Relaxed structures from a DFT study of these cases:
- the reaction N-H* + SiMe2(NMe2)2 → N-SiMe2(NMe2)* + HNMe2 (SiMe2(NMe2)2 = bis(dimethylamino)dimethylsilane) on amorphous Si3N4 with 4.3 NH2 and 4.3 NH per nm²
- bis(dimethylamino)dimethylsilane adsorbed on amorphous Si3N4 with 4.3 NH2 and 4.3 NH per nm²

They can include metastable forms and reference structures, such as a clean host or a free molecule. Learned potentials proposed many of the starting structures, and made any amorphous part.

A slab (H28N46Si31), relaxed in r2SCAN+rVV10 with the first 39 atoms held:
105
Lattice="10.7284 0 0 0.5929 10.8538 0 0 0 30" pbc="T T F"
H 2.188 4.547 6
H 5.754 2.33 6.18
H 10.494 4.26 6.169
H 3.997 7.335 6.398
H 6.981 8.052 6.418
H 3.483 2.948 6.589
H 6.258 10.457 6.727
H 5.228 4.858 6.786
Si 1.007 4.578 6.898
H 1.956 8.568 7.009
H 10.335 1.802 7.178
N 3.734 6.919 7.282
Si 5.192 1.868 7.478
N 3.711 2.662 7.536
N 8.811 6.255 7.483
H 2.967 10.382 7.474
N 5.474 0.144 7.553
H 8.732 0.884 7.606
H 11.187 8.916 7.608
N 0.959 6.191 7.706
Si 7.428 7.49 7.714
N 8.138 0.096 7.828
Si 4.791 5.75 7.882
Si 2.231 7.385 7.867
N 10.335 8.554 8.019
N 1.193 3.546 8.276
Si 10.277 6.88 8.401
N 3.258 10.443 8.433
Si 10.619 2.415 8.501
N 6.178 6.616 8.522
Si 6.696 0.455 8.708
N 6.376 2.136 8.84
Si 2.89 3.427 8.774
Si 9.291 9.658 8.783
Si 8.696 4.95 8.914
N 7.897 8.588 8.904
N 9.094 3.269 8.985
N 3.942 4.813 9.137
N 2.371 7.853 9.543
Si 2.254 0.796 9.612
N 0.534 1.143 9.567
Si 3.473 9.262 9.639
Si 7.492 3.033 9.843
N 9.797 5.969 9.789
N 7.276 4.75 9.899
N 3.076 2.261 9.994
N 4.974 8.64 9.992
Si 6.623 8.929 10.009
Si 6.405 6.203 10.218
N 7.101 10.532 10.341
N 9.648 10.518 10.304
Si 3.915 5.085 10.821
N 3.395 10.564 10.811
Si 10.522 0.264 10.901
Si 1.999 7.075 11.111
N 6.944 7.637 11.144
N 4.995 6.275 11.227
N 2.299 5.344 11.274
N 7.771 2.463 11.465
Si 10.055 5.749 11.45
Si 8.431 10.296 11.489
Si 3.641 2.438 11.62
N 4.633 3.779 11.61
Si 4.777 7.948 11.632
N 0.957 9.678 11.618
N 10.53 4.109 11.814
N 0.411 7.046 11.758
N 3.075 8.022 12.14
N 4.719 1.245 12.225
N 10.45 1.351 12.278
Si 9.422 2.785 12.271
N 8.963 8.821 12.318
Si 4.325 10.7 12.278
Si 1.464 4.26 12.395
Si 10.637 8.555 12.413
Si 6.425 1.742 12.527
H 5.024 4.056 12.502
N 8.757 6.039 12.525
N 2.209 2.684 12.575
Si 7.894 7.487 12.563
N 5.222 9.285 12.694
Si 2.133 9.357 12.85
H 6.186 9.574 12.834
N 7.268 0.283 12.858
H 8.515 5.269 13.142
Si 1.244 1.4 13.23
N 2.907 10.833 13.327
H 8.162 10.846 13.775
N 6.222 2.738 13.904
N 8.986 3.259 13.883
N 0.845 8.796 13.876
N 1.603 4.968 13.955
N 6.971 7.407 13.999
H 6.782 3.557 14.08
H 1.303 5.925 14.069
H 6.218 8.034 14.233
H 8.441 2.598 14.422
H 5.32 2.765 14.351
H 9.823 3.473 14.415
H 0.943 8.131 14.629
H 1.343 4.397 14.747
N 0.76 1.849 14.83
H 7.399 7 14.815
H 10.7 1.316 15.178
H 1.514 1.751 15.5

A slab (C4H39N47Si32), relaxed in r2SCAN+rVV10 with the first 39 atoms held:
122
Lattice="10.7284 0 0 0.5929 10.8538 0 0 0 30" pbc="T T F"
H 2.188 4.547 6
H 5.754 2.33 6.18
H 10.494 4.26 6.169
H 3.997 7.335 6.398
H 6.981 8.052 6.418
H 3.483 2.948 6.589
H 6.258 10.457 6.727
H 5.228 4.858 6.786
Si 1.007 4.578 6.898
H 1.956 8.568 7.009
H 10.335 1.802 7.178
N 3.734 6.919 7.282
Si 5.192 1.868 7.478
N 3.711 2.662 7.536
N 8.811 6.255 7.483
H 2.967 10.382 7.474
N 5.474 0.144 7.553
H 8.732 0.884 7.606
H 11.187 8.916 7.608
N 0.959 6.191 7.706
Si 7.428 7.49 7.714
N 8.138 0.096 7.828
Si 4.791 5.75 7.882
Si 2.231 7.385 7.867
N 10.335 8.554 8.019
N 1.193 3.546 8.276
Si 10.277 6.88 8.401
N 3.258 10.443 8.433
Si 10.619 2.415 8.501
N 6.178 6.616 8.522
Si 6.696 0.455 8.708
N 6.376 2.136 8.84
Si 2.89 3.427 8.774
Si 9.291 9.658 8.783
Si 8.696 4.95 8.914
N 7.897 8.588 8.904
N 9.094 3.269 8.985
N 3.942 4.813 9.137
N 2.371 7.853 9.543
Si 2.256 0.794 9.615
N 0.533 1.133 9.561
Si 3.484 9.261 9.628
Si 7.496 3.03 9.836
N 9.805 5.957 9.788
N 7.273 4.741 9.889
N 3.074 2.26 9.996
N 4.979 8.628 10.003
Si 6.64 8.914 10.04
Si 6.427 6.201 10.215
N 7.099 10.529 10.345
N 9.641 10.506 10.322
Si 3.917 5.102 10.822
N 3.418 10.558 10.807
Si 10.519 0.263 10.9
Si 1.959 7.071 11.101
N 7.046 7.586 11.093
N 2.29 5.349 11.264
N 5.014 6.285 11.251
N 7.787 2.466 11.456
Si 10.039 5.742 11.452
Si 8.417 10.328 11.515
Si 3.65 2.449 11.619
N 4.629 3.795 11.596
Si 4.697 7.946 11.614
N 0.955 9.68 11.622
N 10.534 4.114 11.84
N 11.106 7.057 11.761
N 3.032 7.994 12.145
N 4.739 1.27 12.235
N 10.479 1.354 12.269
Si 9.434 2.773 12.274
Si 4.373 10.71 12.258
Si 1.474 4.263 12.398
Si 10.627 8.571 12.433
N 8.944 8.857 12.402
Si 6.448 1.778 12.537
H 5.074 4.028 12.476
N 8.729 6.02 12.515
N 2.222 2.691 12.579
Si 7.902 7.496 12.559
N 5.265 9.283 12.581
Si 2.14 9.366 12.842
N 7.382 0.394 12.89
Si 1.267 1.398 13.225
H 8.581 5.32 13.233
N 2.943 10.83 13.318
H 5.72 9.129 13.471
H 7.881 10.698 13.731
N 6.191 2.848 13.844
N 9.001 3.189 13.907
H 6.182 6.832 13.913
N 0.859 8.806 13.884
N 1.651 4.984 13.951
N 6.951 7.494 14.008
H 1.362 5.946 14.056
H 6.891 3.49 14.182
H 8.546 2.435 14.41
H 5.344 2.81 14.386
H 9.845 3.413 14.427
H 0.977 8.124 14.62
N 0.782 1.83 14.832
H 1.381 4.429 14.751
H 10.724 1.288 15.172
H 9.039 9.493 15.188
H 9.985 5.891 15.366
H 1.537 1.719 15.499
Si 7.307 7.753 15.697
H 7.503 10.209 15.713
H 7.905 4.518 15.942
C 8.2 9.382 15.881
H 10.103 7.507 16.095
C 9.71 6.5 16.243
H 5.016 6.924 16.237
H 5.095 8.677 16.257
N 8.278 6.547 16.464
C 5.639 7.771 16.536
C 7.732 5.235 16.758
H 6.659 5.296 16.94
H 8.585 9.487 16.897
H 10.217 6.07 17.116
H 5.729 7.754 17.624
H 8.199 4.823 17.661

A slab (C4H39N47Si32), relaxed in r2SCAN+rVV10 with the first 39 atoms held:
122
Lattice="10.7284 0 0 0.5929 10.8538 0 0 0 30" pbc="T T F"
H 2.188 4.547 6
H 5.754 2.33 6.18
H 10.494 4.26 6.169
H 3.997 7.335 6.398
H 6.981 8.052 6.418
H 3.483 2.948 6.589
H 6.258 10.457 6.727
H 5.228 4.858 6.786
Si 1.007 4.578 6.898
H 1.956 8.568 7.009
H 10.335 1.802 7.178
N 3.734 6.919 7.282
Si 5.192 1.868 7.478
N 3.711 2.662 7.536
N 8.811 6.255 7.483
H 2.967 10.382 7.474
N 5.474 0.144 7.553
H 8.732 0.884 7.606
H 11.187 8.916 7.608
N 0.959 6.191 7.706
Si 7.428 7.49 7.714
N 8.138 0.096 7.828
Si 4.791 5.75 7.882
Si 2.231 7.385 7.867
N 10.335 8.554 8.019
N 1.193 3.546 8.276
Si 10.277 6.88 8.401
N 3.258 10.443 8.433
Si 10.619 2.415 8.501
N 6.178 6.616 8.522
Si 6.696 0.455 8.708
N 6.376 2.136 8.84
Si 2.89 3.427 8.774
Si 9.291 9.658 8.783
Si 8.696 4.95 8.914
N 7.897 8.588 8.904
N 9.094 3.269 8.985
N 3.942 4.813 9.137
N 2.371 7.853 9.543
Si 2.256 0.794 9.615
N 0.533 1.133 9.562
Si 3.484 9.261 9.628
Si 7.496 3.031 9.836
N 9.806 5.957 9.787
N 7.273 4.741 9.889
N 3.073 2.26 9.996
N 4.978 8.628 10.001
Si 6.64 8.914 10.04
Si 6.427 6.201 10.215
N 7.099 10.529 10.345
N 9.641 10.505 10.322
Si 3.917 5.101 10.822
N 3.418 10.558 10.808
Si 10.519 0.263 10.901
Si 1.96 7.071 11.102
N 7.046 7.586 11.092
N 2.291 5.349 11.265
N 5.015 6.285 11.251
N 7.787 2.466 11.456
Si 10.04 5.741 11.452
Si 8.418 10.327 11.516
Si 3.65 2.449 11.619
N 4.629 3.794 11.595
Si 4.698 7.946 11.613
N 0.955 9.68 11.624
N 10.534 4.113 11.837
N 11.106 7.057 11.761
N 3.032 7.994 12.144
N 4.739 1.27 12.235
N 10.479 1.354 12.269
Si 9.435 2.773 12.273
Si 4.373 10.71 12.258
Si 1.473 4.263 12.399
Si 10.627 8.57 12.434
N 8.944 8.856 12.403
Si 6.448 1.778 12.536
H 5.075 4.027 12.476
N 8.732 6.02 12.515
N 2.222 2.692 12.581
Si 7.902 7.495 12.557
N 5.265 9.283 12.58
Si 2.141 9.365 12.843
N 7.381 0.393 12.89
Si 1.267 1.397 13.225
H 8.58 5.319 13.231
N 2.943 10.83 13.318
H 5.734 9.131 13.462
H 7.888 10.701 13.733
N 6.191 2.851 13.843
N 9.003 3.19 13.907
H 6.174 6.829 13.896
N 0.86 8.805 13.886
N 1.642 4.982 13.955
N 6.944 7.488 14
H 1.335 5.939 14.061
H 6.895 3.484 14.187
H 8.548 2.435 14.41
H 5.35 2.801 14.392
H 9.848 3.41 14.426
H 0.978 8.123 14.621
N 0.78 1.826 14.832
H 1.372 4.42 14.75
H 10.725 1.279 15.17
H 8.997 9.504 15.197
H 9.979 5.922 15.402
H 1.534 1.721 15.501
Si 7.275 7.753 15.692
H 7.453 10.211 15.71
C 8.154 9.388 15.883
H 7.94 4.515 15.968
H 10.066 7.544 16.122
H 4.997 6.885 16.229
H 5.03 8.638 16.162
C 9.685 6.532 16.271
N 8.249 6.558 16.472
C 5.592 7.762 16.499
C 7.721 5.24 16.766
H 6.64 5.28 16.907
H 8.531 9.498 16.903
H 10.186 6.114 17.154
H 5.656 7.802 17.588
H 8.161 4.85 17.692

A slab (C6H46N48Si32), relaxed in r2SCAN+rVV10 with the first 39 atoms held:
132
Lattice="10.7284 0 0 0.5929 10.8538 0 0 0 30" pbc="T T F"
H 2.188 4.547 6
H 5.754 2.33 6.18
H 10.494 4.261 6.169
H 3.997 7.335 6.398
H 6.981 8.052 6.417
H 3.483 2.948 6.589
H 6.258 10.457 6.727
H 5.228 4.859 6.786
Si 1.007 4.577 6.898
H 1.956 8.568 7.009
H 10.335 1.802 7.178
N 3.734 6.919 7.282
Si 5.192 1.868 7.478
N 3.711 2.662 7.536
N 8.811 6.255 7.483
H 2.967 10.382 7.474
N 5.474 0.144 7.553
H 8.732 0.884 7.606
H 11.187 8.916 7.608
N 0.959 6.191 7.706
Si 7.428 7.49 7.714
N 8.138 0.096 7.828
Si 4.791 5.75 7.882
Si 2.231 7.385 7.867
N 10.335 8.554 8.019
N 1.193 3.546 8.275
Si 10.277 6.88 8.401
N 3.258 10.443 8.433
Si 10.619 2.415 8.501
N 6.178 6.616 8.522
Si 6.697 0.455 8.707
N 6.376 2.136 8.839
Si 2.889 3.427 8.774
Si 9.291 9.658 8.783
Si 8.696 4.95 8.914
N 7.897 8.588 8.904
N 9.094 3.269 8.985
N 3.942 4.813 9.137
N 2.371 7.853 9.543
Si 2.249 0.794 9.613
N 0.528 1.133 9.564
Si 3.478 9.261 9.637
Si 7.497 3.03 9.84
N 9.796 5.975 9.78
N 7.274 4.744 9.891
N 3.068 2.259 9.997
N 4.977 8.634 9.994
Si 6.63 8.927 10.015
Si 6.418 6.203 10.217
N 7.102 10.532 10.347
N 9.646 10.502 10.324
Si 3.923 5.087 10.826
N 3.396 10.562 10.812
Si 10.523 0.261 10.911
Si 1.987 7.073 11.115
N 6.979 7.627 11.121
N 5.012 6.274 11.245
N 2.306 5.345 11.296
Si 10.038 5.742 11.429
N 7.791 2.447 11.456
Si 8.426 10.309 11.516
Si 3.642 2.443 11.623
N 4.634 3.777 11.594
Si 4.772 7.948 11.633
N 0.947 9.668 11.634
N 10.522 4.11 11.769
N 0.394 7.037 11.775
N 3.072 8.011 12.142
N 4.723 1.257 12.247
N 10.482 1.356 12.279
Si 9.445 2.771 12.261
Si 4.337 10.705 12.272
Si 1.431 4.241 12.372
Si 10.628 8.553 12.441
N 8.945 8.831 12.387
Si 6.446 1.755 12.53
H 5.109 3.991 12.467
N 8.699 5.989 12.456
N 2.209 2.699 12.582
Si 7.901 7.474 12.563
N 5.218 9.284 12.682
Si 2.137 9.348 12.846
N 7.317 0.328 12.892
H 6.174 9.518 12.911
H 8.579 5.311 13.199
Si 1.279 1.394 13.276
N 2.917 10.816 13.328
N 6.231 2.889 13.795
H 7.944 10.739 13.808
N 9.082 3.265 13.893
N 0.866 8.776 13.892
N 1.297 4.832 14.004
N 7.06 7.367 14.045
H 7.032 3.405 14.134
H 1.074 5.816 14.093
H 6.496 6.536 14.163
H 9.862 3.796 14.275
H 8.839 2.522 14.536
H 5.515 2.719 14.484
H 6.626 8.139 14.537
H 2.082 4.609 14.602
H 0.983 8.085 14.62
N 0.981 1.675 14.937
H 4.512 0.726 15.14
H 4.246 7.724 15.191
H 0.415 2.445 15.254
H 4.005 9.461 15.331
H 8.871 0.704 15.489
H 0.838 0.851 15.502
H 9.644 9.256 15.534
C 4.264 8.567 15.896
H 7.381 1.542 15.968
H 8.306 8.224 16.027
N 7.888 10.291 16.026
C 4.661 0.746 16.222
C 8.026 0.689 16.188
C 8.805 9.169 16.231
H 5.089 1.713 16.497
N 5.572 8.696 16.515
H 5.987 6.634 16.638
H 3.479 8.387 16.648
H 3.669 0.697 16.678
Si 6.331 10.214 16.838
H 8.441 0.817 17.202
C 5.918 7.517 17.286
H 9.219 9.15 17.254
H 6.883 7.634 17.779
H 5.166 7.303 18.061
C 6.607 10.407 18.684
H 6.437 0.534 18.913
H 7.295 9.658 19.084
H 5.667 10.316 19.233
